Relaxed structures from a DFT study of these cases:
- interstitial F in CuAl2 (I4/mcm)
- a neutral Al vacancy in CuAl2 (I4/mcm)
- F trapped at a vacancy of Al in CuAl2 (I4/mcm)
- a neutral Cu vacancy in CuAl2 (I4/mcm)
- F trapped at a vacancy of Cu in CuAl2 (I4/mcm); F next to 2 Al
- F migration by the interstitial mechanism in CuAl2 (I4/mcm)

They can include metastable forms, forms that only their symmetry keeps from distorting, and reference structures, such as a clean host or a free molecule. Many lattices were held, and may come from another functional. Learned potentials proposed many of the starting structures, and made any amorphous part.

A supercell (64 Al, 32 Cu and 1 F atoms), relaxed in r2SCAN:
97
Lattice="0 -11.996 0 11.996 0 0 -5.998 -5.998 9.5943" pbc="T T T"
Al 9.947 -11.041 0
Al 2.05 -6.953 0.002
Al 3.953 -5.047 0
Al 8.042 -0.949 0.002
Al 9.957 -5.037 0.069
Al 0.98 -3.976 0.113
Al 11.018 -2.018 0.112
Al 2.038 -0.96 0.066
Cu -0.004 -11.977 1.223
Cu 5.994 -12.004 1.182
Cu 2.992 -9 1.182
Cu 8.998 -8.999 1.182
Cu 0.008 -6.016 1.224
Cu 5.996 -5.996 1.182
Cu 3.018 -3.003 1.223
Cu 8.979 -2.991 1.224
Al 3.957 -12.954 2.398
Al 9.943 -12.938 2.427
Al 8.051 -11.054 2.368
Al 2.041 -11.038 2.397
Al -0.948 -9.944 2.397
Al 5.046 -9.949 2.364
Al 0.946 -8.05 2.399
Al 6.946 -8.048 2.364
Al 9.955 -6.957 2.398
Al 3.941 -6.944 2.368
Al 2.057 -5.053 2.428
Al 8.038 -5.039 2.397
Al -0.949 -3.948 2.431
Al 5.051 -3.946 2.397
Al 6.945 -2.053 2.399
Al 0.951 -2.047 2.432
Cu 0.003 -11.989 3.614
Cu 6.001 -12.016 3.573
Cu 2.98 -8.993 3.572
Cu 9.014 -9.005 3.572
Cu 0.001 -6 3.613
Cu 5.99 -5.98 3.571
Cu 3.006 -2.996 3.614
Cu 8.995 -2.997 3.613
Al 3.959 -11.036 4.729
Al 6.975 -9.978 4.682
Al 5.018 -8.019 4.682
Al 8.036 -6.958 4.726
Al -0.95 -14.042 4.807
Al 5.052 -14.039 4.801
Al 8.046 -12.95 4.795
Al 2.054 -12.941 4.806
Al -2.044 -11.047 4.794
Al 0.956 -9.943 4.8
Al -0.958 -8.049 4.799
Al 2.044 -6.949 4.795
Al -2.054 -5.052 4.805
Al 3.948 -5.043 4.794
Al 6.946 -3.956 4.798
Al 0.952 -3.95 4.808
Cu -2.999 -14.997 5.998
Cu 2.999 -14.993 5.999
Cu 0.002 -11.995 5.999
Cu 6.013 -11.996 5.983
Cu -3.003 -9.015 5.979
Cu 2.998 -8.981 5.982
Cu -0.003 -5.998 5.998
Cu 5.98 -6.001 5.979
Al -0.948 -15.943 7.195
Al 5.049 -15.949 7.194
Al 0.947 -14.047 7.195
Al 6.946 -14.041 7.196
Al -2.025 -12.97 7.194
Al 3.95 -12.976 7.197
Al -3.914 -11.081 7.195
Al 2.019 -11.045 7.196
Al 4.747 -10.248 7.196
Al -0.954 -9.945 7.194
F 5.998 -8.997 7.194
Al 0.954 -8.049 7.196
Al 7.25 -7.745 7.194
Al -2.019 -6.949 7.194
Al 3.913 -6.912 7.194
Al -3.95 -5.017 7.193
Al 2.023 -5.023 7.196
Cu -3.001 -14.998 8.39
Cu 2.998 -14.993 8.392
Cu 0.001 -11.996 8.391
Cu 6.015 -11.992 8.411
Cu -2.999 -9.013 8.407
Cu 3.002 -8.979 8.41
Cu -0.004 -6 8.391
Cu 5.981 -5.998 8.407
Al -2.055 -17.049 9.584
Al -5.052 -15.951 9.589
Al 0.949 -15.948 9.583
Al -0.953 -14.045 9.582
Al 5.049 -14.038 9.591
Al 2.053 -12.942 9.584
Al 0.957 -9.945 9.591
Al -0.957 -8.051 9.59

A supercell (63 Al, 32 Cu and 1 F atoms), relaxed in r2SCAN:
96
Lattice="0 -11.996 0 11.996 0 0 -5.998 -5.998 9.5943" pbc="T T T"
Al 3.966 -11.015 0.006
Al 9.934 -11.013 0.006
Al 0.96 -9.949 0.003
Al 11.019 -8.083 0.008
Al 5.033 -8.032 0.01
Al 8.017 -6.964 0.004
Al 9.918 -5.093 0.036
Al 6.953 -3.957 0.004
Al 5.085 -2.023 0.011
Al 2.095 -0.921 0.038
Al 8.015 -0.935 0.006
Al 10.759 -1.757 0.062
Cu 0.006 -11.988 1.22
Cu 6.006 -11.978 1.204
Cu 2.987 -8.975 1.195
Cu 8.978 -9.004 1.2
Cu -0.034 -6.023 1.18
Cu 5.977 -5.986 1.195
Cu 3.025 -2.962 1.185
Cu 8.996 -2.998 1.219
Al 1.972 -4.973 2.272
Al 3.972 -12.947 2.398
Al 2.042 -11.029 2.394
Al 8.014 -11.011 2.405
Al -0.964 -9.951 2.409
Al 5.041 -9.941 2.402
Al 0.937 -8.054 2.398
Al 6.943 -8.04 2.401
Al 9.947 -6.971 2.394
Al 3.92 -6.919 2.401
Al 8.031 -5.038 2.394
Al -0.936 -3.963 2.396
Al 5.056 -3.935 2.4
Al 0.962 -2.062 2.398
Al 6.955 -2.035 2.41
Al 9.897 -12.891 2.499
Cu 0.006 -12.003 3.609
Cu 6 -11.998 3.606
Cu 2.992 -8.986 3.59
Cu 9.001 -8.997 3.605
Cu 0.006 -6.01 3.576
Cu 5.986 -5.992 3.589
Cu 3.007 -3.011 3.577
Cu 9.008 -3 3.608
Al 3.939 -11.062 4.738
Al 8.063 -6.937 4.739
Al -0.922 -14.071 4.785
Al 5.047 -14.043 4.796
Al 2.044 -12.972 4.794
Al 8.049 -12.952 4.818
Al -2.04 -11.046 4.818
Al 6.965 -9.962 4.776
Al 0.963 -9.95 4.804
Al 5.052 -8.051 4.759
Al -0.952 -8.048 4.795
Al 2.05 -6.946 4.785
Al 3.946 -5.052 4.785
Al -2.024 -5.042 4.793
Al 0.982 -3.986 4.782
Al 6.952 -3.962 4.802
Cu -2.992 -15.01 5.995
Cu 3.001 -15.004 5.981
Cu 0.016 -12.003 5.997
Cu 6.021 -11.989 6.01
Cu -3.004 -9.021 6.011
Cu 3.033 -8.997 5.992
Cu 0.005 -6.004 5.982
Cu 5.997 -6.031 5.991
Al 5.027 -15.969 7.186
Al -0.944 -15.943 7.186
Al 0.946 -14.052 7.186
Al 6.939 -14.084 7.175
Al -1.989 -13.006 7.172
Al 3.933 -12.986 7.177
Al -3.882 -11.112 7.223
Al 2.03 -11.042 7.201
Al 4.848 -10.187 7.197
Al -0.911 -9.938 7.178
Al 0.975 -8.027 7.187
Al 7.19 -7.846 7.197
Al -2.01 -6.935 7.179
Al 3.9 -6.898 7.153
Al -3.951 -5.029 7.2
Al 2.02 -5.022 7.181
F 6.095 -9.093 7.963
Cu -2.999 -14.99 8.395
Cu 2.978 -15.001 8.387
Cu 5.973 -12.099 8.393
Cu -0.005 -11.995 8.396
Cu -2.897 -8.973 8.399
Cu 2.987 -8.99 8.403
Cu 0.004 -5.979 8.392
Cu 5.995 -5.984 8.404
Al 0.935 -15.931 9.591
Al -3.977 -12.933 9.587
Al -2.062 -11.018 9.59

A supercell (64 Al, 31 Cu and 1 F atoms), relaxed in r2SCAN:
96
Lattice="0 -11.996 0 11.996 0 0 -5.998 -5.998 9.5943" pbc="T T T"
Al 3.942 -11.049 0.008
Al 9.951 -11.028 0.003
Al 6.951 -9.944 0.009
Al 5.039 -8.037 0.016
Al 11.063 -7.986 0.012
Al 1.986 -6.939 0.022
Al 8.057 -6.941 0.004
Al 6.965 -3.953 0.011
Al 5.04 -2.057 0.002
Cu -0.018 -11.99 1.183
Cu 5.996 -11.999 1.2
Cu 2.988 -8.988 1.2
Cu 9.012 -8.977 1.203
Cu 6.001 -5.996 1.206
Cu 2.975 -3.035 1.184
Cu 9.013 -2.995 1.187
Al 3.975 -12.948 2.398
Al 9.914 -12.915 2.394
Al 2.038 -11.008 2.389
Al 8.024 -11.017 2.399
Al -0.946 -9.941 2.405
Al 5.052 -9.942 2.398
Al 0.941 -7.992 2.379
Al 6.954 -8.044 2.396
Al 3.975 -6.979 2.409
Al 9.99 -6.976 2.405
Al 2.053 -5.109 2.4
Al 8.026 -5.046 2.41
Al -1.204 -4.311 2.35
Al 5.035 -3.955 2.393
F -0.007 -3.001 2.385
Al 6.955 -2.057 2.4
Al 1.246 -1.747 2.404
Cu -0.022 -12 3.614
Cu 5.997 -11.998 3.595
Cu 2.996 -9.008 3.593
Cu 8.996 -8.994 3.597
Cu 0.023 -6.006 3.561
Cu 6.003 -5.997 3.602
Cu 3.004 -3.015 3.612
Cu 9.016 -2.992 3.609
Al 5.041 -14.045 4.797
Al 8.038 -12.955 4.797
Al 3.946 -11.051 4.788
Al -2.057 -11.046 4.804
Al 0.943 -9.953 4.791
Al 6.954 -9.954 4.787
Al 5.046 -8.054 4.792
Al -0.941 -8.034 4.786
Al 2.037 -6.959 4.788
Al 8.067 -6.934 4.786
Al 3.943 -5.058 4.798
Al -2.014 -5.03 4.846
Al 6.955 -3.94 4.801
Al -0.971 -14.021 4.915
Al 2.04 -12.958 4.869
Al 0.98 -3.998 4.886
Cu -3.016 -14.989 6.019
Cu 3.015 -15 6.019
Cu -0.003 -11.976 6.024
Cu 5.996 -12.003 5.986
Cu -2.994 -8.999 5.979
Cu 2.991 -9.001 5.977
Cu 0.008 -6.021 6.015
Cu 5.996 -5.997 5.982
Al -0.953 -15.949 7.224
Al 5.06 -15.929 7.199
Al 0.948 -14.05 7.226
Al 6.948 -14.028 7.208
Al 3.972 -12.951 7.211
Al -2.06 -12.935 7.229
Al -3.953 -11.059 7.172
Al 2.049 -11.046 7.2
Al 5.043 -9.961 7.166
Al -0.943 -9.938 7.192
Al 6.942 -8.059 7.163
Al 0.953 -8.047 7.194
Al -2.037 -6.959 7.195
Al 3.932 -6.942 7.162
Al -3.953 -5.038 7.192
Al 2.052 -5.047 7.223
Cu -3 -14.989 8.41
Cu 3.008 -14.992 8.41
Cu 0.001 -11.988 8.412
Cu 6.005 -12.005 8.429
Cu -2.976 -9.002 8.366
Cu 2.977 -8.994 8.367
Cu 0.002 -6 8.408
Cu 5.989 -5.982 8.367
Al 3.993 -11.041 9.525
Al -5.018 -9.999 9.471
Al 5.013 -8.022 9.48
Al -3.962 -6.963 9.529
Al -5.055 -15.94 9.586
Al -2.058 -11.055 9.587
Al 2.05 -6.949 9.591

A supercell (64 Al, 31 Cu and 1 F atoms), relaxed in r2SCAN:
96
Lattice="0 -11.996 0 11.996 0 0 -5.998 -5.998 9.5943" pbc="T T T"
Al 10.031 -5.087 0.017
Al 3.968 -5.011 0.042
Al 0.954 -4.006 0.002
Al 6.979 -3.961 0.011
Al 5.046 -2.051 0.004
Al 2.035 -0.965 0.001
Al 8.059 -0.976 0.009
Cu -0.013 -12.021 1.194
Cu 6.014 -12.012 1.199
Cu 3.063 -9.063 1.2
Cu 8.984 -8.987 1.187
F 1.076 -7.079 1.199
Cu 6.022 -5.986 1.206
Cu 2.988 -2.987 1.21
Cu 9.033 -3.036 1.2
Al 9.958 -12.979 2.388
Al 3.952 -12.927 2.407
Al 2.019 -11.019 2.401
Al 8.049 -11.045 2.394
Al -0.989 -9.968 2.357
Al 5.08 -9.956 2.402
Al 6.963 -8.033 2.397
Al 10.002 -6.952 2.396
Al 3.976 -6.933 2.408
Al 8.068 -5.053 2.408
Al -0.912 -4.034 2.381
Al 5.051 -3.935 2.406
Al 0.94 -2.059 2.415
Al 6.973 -2.062 2.389
Al 2.049 -4.957 2.507
Al 0.879 -8.158 2.637
Cu -0.005 -11.99 3.598
Cu 6.005 -12.005 3.586
Cu 3.011 -8.972 3.593
Cu 8.993 -9.003 3.597
Cu -0.003 -5.978 3.617
Cu 6.006 -5.996 3.605
Cu 3.015 -2.951 3.618
Cu 9.01 -3.01 3.6
Al -0.961 -14.04 4.788
Al 5.055 -14.043 4.789
Al 8.04 -12.962 4.787
Al 2.05 -12.92 4.805
Al -2.062 -11.051 4.795
Al 3.954 -11.026 4.774
Al 0.952 -9.96 4.84
Al 6.95 -9.951 4.777
Al -0.96 -8.021 4.804
Al 5.05 -8.044 4.805
Al 2.053 -6.91 4.803
Al 8.065 -6.943 4.792
Al -2.037 -5.044 4.814
Al 3.959 -5.03 4.806
Al 6.964 -3.958 4.795
Al 0.932 -3.939 4.825
Cu -3.006 -14.998 6.002
Cu 2.988 -14.984 5.996
Cu -0.01 -11.987 5.997
Cu 5.99 -11.994 5.963
Cu -2.999 -8.997 5.996
Cu 3.001 -8.991 5.991
Cu -0.002 -5.99 6.029
Cu 6.002 -6.002 5.996
Al -0.971 -15.95 7.219
Al 5.029 -15.956 7.186
Al 0.923 -14.047 7.188
Al 6.909 -14.05 7.189
Al -2.038 -12.949 7.154
Al 3.938 -12.928 7.166
Al -3.975 -11.036 7.187
Al 2.043 -11.036 7.206
Al 5.044 -9.958 7.179
Al -0.946 -9.934 7.199
Al 6.944 -8.064 7.2
Al 0.965 -8.041 7.206
Al -2.045 -6.95 7.215
Al 3.957 -6.965 7.199
Al -3.953 -5.05 7.189
Al 2.046 -5.056 7.203
Cu -3.025 -15.007 8.401
Cu 2.95 -15.011 8.374
Cu -0.008 -11.992 8.396
Cu 5.977 -11.993 8.374
Cu -2.994 -8.993 8.395
Cu 3.009 -9.011 8.393
Cu 0.009 -6.005 8.406
Cu 5.995 -6.008 8.388
Al -3.841 -12.874 9.356
Al 4.956 -14.044 9.485
Al -2.041 -17.076 9.591
Al 3.935 -17.048 9.586
Al -5.065 -15.974 9.585
Al 0.931 -15.949 9.585
Al -0.978 -14.017 9.593
Al 2.058 -12.937 9.578
Al 5.053 -8.071 9.586

A supercell (64 Al, 31 Cu and 1 F atoms), relaxed in r2SCAN:
96
Lattice="0 -11.996 0 11.996 0 0 -5.998 -5.998 9.5943" pbc="T T T"
Al 3.949 -11.038 0.003
Al 6.955 -9.946 0.006
Al 5.033 -8.044 0.015
Al 8.061 -6.952 0.006
Al 10.019 -5.05 0.016
Al 0.943 -3.99 0.004
Al 6.951 -3.952 0.004
Al 2.037 -0.967 0.006
Al 8.031 -0.968 0.001
Cu 0.011 -12.002 1.193
Cu 6 -11.992 1.197
Cu 2.96 -8.989 1.196
Cu 9.024 -8.977 1.2
Cu 5.994 -6.004 1.201
Cu 2.988 -3.017 1.194
Cu 9.002 -3.009 1.192
Al 1.068 -7.723 2.245
Al 9.949 -6.873 2.345
Al 3.991 -12.996 2.385
Al 9.953 -12.992 2.396
Al 2.104 -11.108 2.36
Al 8.019 -11.051 2.403
Al -1.219 -10.233 2.381
Al 5.042 -9.944 2.393
Al 6.951 -8.041 2.392
Al 3.948 -6.946 2.403
Al 1.999 -5.02 2.39
Al 8.011 -5.014 2.393
Al -0.949 -3.989 2.37
Al 5.046 -3.951 2.391
Al 0.954 -2.072 2.399
Al 6.937 -2.059 2.388
F 0.021 -9.044 2.96
Cu -0.02 -5.971 3.544
Cu 0.016 -12.039 3.616
Cu 5.998 -12.003 3.599
Cu 2.998 -8.999 3.593
Cu 8.968 -8.987 3.61
Cu 5.989 -5.995 3.598
Cu 3.01 -3.007 3.599
Cu 8.985 -2.994 3.593
Al -0.955 -14.064 4.796
Al 5.049 -14.046 4.799
Al 2.078 -12.98 4.807
Al 8.028 -12.964 4.794
Al -2.077 -11.082 4.844
Al 3.987 -11.049 4.8
Al 6.949 -9.958 4.8
Al 5.046 -8.048 4.792
Al 2.04 -6.93 4.781
Al 8.025 -6.923 4.794
Al -2.05 -5.008 4.785
Al 3.943 -5.05 4.789
Al 0.96 -3.961 4.786
Al 6.938 -3.94 4.797
Al 1.242 -10.248 4.891
Al -1.236 -7.74 4.857
Cu -3.004 -14.996 5.989
Cu 3.005 -14.998 5.997
Cu 0.004 -12.033 6.022
Cu 6.003 -11.995 6
Cu -3.005 -8.997 6.01
Cu 3.017 -8.99 6.003
Cu 0.004 -5.974 6.003
Cu 5.993 -6.001 5.988
Al -0.96 -15.94 7.2
Al 5.059 -15.937 7.193
Al 0.958 -14.071 7.209
Al 6.953 -14.027 7.201
Al -2.041 -12.956 7.194
Al 4.005 -12.975 7.224
Al -3.965 -11.035 7.204
Al 5.057 -9.966 7.211
Al -0.926 -9.935 7.193
Al 6.934 -8.056 7.201
Al 0.948 -8.049 7.187
Al 3.952 -6.958 7.181
Al -3.976 -5.022 7.194
Al 2.037 -5.034 7.19
Al 2.12 -11.108 7.296
Al -2.094 -6.898 7.282
Cu -2.989 -14.993 8.387
Cu 3.002 -15.002 8.395
Cu 0.015 -12.002 8.402
Cu 6.016 -11.985 8.448
Cu -2.995 -8.99 8.395
Cu 2.997 -9.003 8.393
Cu -0.002 -5.998 8.395
Cu 5.991 -6.01 8.382
Al 3.938 -17.06 9.528
Al -5.041 -15.954 9.548
Al -3.93 -12.907 9.503
Al 5.06 -13.983 9.573
Al -2.016 -11.016 9.588
Al -0.943 -8.053 9.592
Al 5.045 -8.054 9.587

A supercell (64 Al, 31 Cu and 1 F atoms), relaxed in r2SCAN:
96
Lattice="0 -11.996 0 11.996 0 0 -5.998 -5.998 9.5943" pbc="T T T"
Al 9.933 -11.017 0.004
Al 9.806 -5.055 0.005
Al 3.948 -5.022 0.002
Al 5.063 -2.024 0.008
Al 2.084 -0.947 0.04
Al 10.746 -1.759 0.076
Al 0.082 -5.81 1.108
Cu 0 -11.983 1.22
Cu 5.996 -11.978 1.193
Cu 2.994 -9.001 1.184
Cu 8.976 -9.007 1.196
Cu 5.995 -5.996 1.195
Cu 3.002 -2.993 1.194
Cu 8.948 -2.975 1.218
Al 3.971 -12.949 2.388
Al 2.04 -11.04 2.393
Al 8.002 -11.006 2.401
Al -0.974 -9.953 2.407
Al 5.044 -9.948 2.396
Al 0.954 -8.092 2.393
Al 6.948 -8.047 2.406
Al 3.994 -6.997 2.395
Al 9.932 -6.976 2.381
Al 8.03 -5.03 2.396
Al 5.051 -3.95 2.402
Al 0.975 -2.041 2.404
Al 6.918 -2.027 2.407
Al 9.886 -12.877 2.504
Al 2.209 -5.025 2.477
Al -1.006 -3.82 2.467
Cu 0.021 -5.977 3.514
Cu -0.001 -11.992 3.609
Cu 5.993 -11.992 3.6
Cu 2.998 -8.998 3.589
Cu 9.002 -8.995 3.605
Cu 6.003 -5.997 3.597
Cu 3.018 -2.971 3.6
Cu 8.958 -2.977 3.614
Al 3.94 -11.061 4.741
Al -0.938 -14.054 4.788
Al 5.045 -14.032 4.8
Al 2.039 -12.955 4.801
Al 8.035 -12.941 4.822
Al -2.043 -11.044 4.816
Al 6.968 -9.968 4.774
Al 0.959 -9.944 4.804
Al 5.062 -8.064 4.769
Al -0.951 -8.036 4.774
Al 2.053 -6.942 4.77
Al 8.069 -6.944 4.75
Al -2.028 -5.045 4.775
Al 3.963 -5.045 4.803
Al 0.967 -3.956 4.793
Al 6.933 -3.963 4.811
Cu -3 -15.019 5.986
Cu 3.002 -14.997 5.989
Cu 0.009 -11.999 5.995
Cu 6.013 -11.99 6.004
Cu -3.002 -9.028 6.009
Cu 3.03 -8.993 5.988
Cu 0.002 -6.005 5.956
Cu 5.998 -6.039 5.997
Al -0.943 -15.957 7.164
Al 5.023 -15.981 7.191
Al 0.937 -14.056 7.174
Al 6.933 -14.108 7.163
Al -1.999 -13.011 7.167
Al 3.915 -12.983 7.189
Al -3.892 -11.115 7.224
Al 2.02 -11.038 7.195
Al 4.835 -10.196 7.202
Al -0.917 -9.942 7.183
Al 0.962 -8.026 7.169
Al 7.187 -7.862 7.198
Al -2.006 -6.953 7.173
Al 3.9 -6.9 7.157
Al -3.947 -5.052 7.191
Al 2.014 -5.027 7.169
F 6.085 -9.106 7.956
Cu -2.989 -15.03 8.375
Cu 2.963 -15.016 8.382
Cu 5.964 -12.139 8.386
Cu -0.01 -12 8.39
Cu -2.905 -8.989 8.398
Cu 2.971 -8.978 8.396
Cu -0.002 -5.989 8.375
Cu 5.996 -5.999 8.407
Al -3.879 -12.989 9.505
Al -2.036 -17.041 9.586
Al -5.032 -15.957 9.586
Al 0.929 -15.943 9.579
Al 5.003 -14.118 9.583
Al -0.956 -14.041 9.585
Al 2.001 -12.993 9.584
Al 0.93 -9.953 9.593
Al 2.003 -6.924 9.59
